Relaxed crystal structures

Hg2NI (Fd-3m), relaxed in r2SCAN+rVV10:
{"group": "Fd-3m", "origin": 2, "cell": {"a": 9.458}, "sites": [["Hg", "16c", 0, 0, 0], ["N", "8a", 0.125, 0.125, 0.125], ["I", "8b", 0.375, 0.375, 0.375]]}

LiHg2GaSe4 (I-4), relaxed in r2SCAN+rVV10:
{"group": "I-4", "cell": {"a": 5.885, "c": 11.831}, "sites": [["Hg", "2a", 0, 0, 0], ["Ga", "2b", 0, 0, 0.5], ["Hg", "2c", 0, 0.5, 0.25], ["Li", "2d", 0, 0.5, 0.75], ["Se", "8g", 0.2818, 0.2568, 0.1228]]}
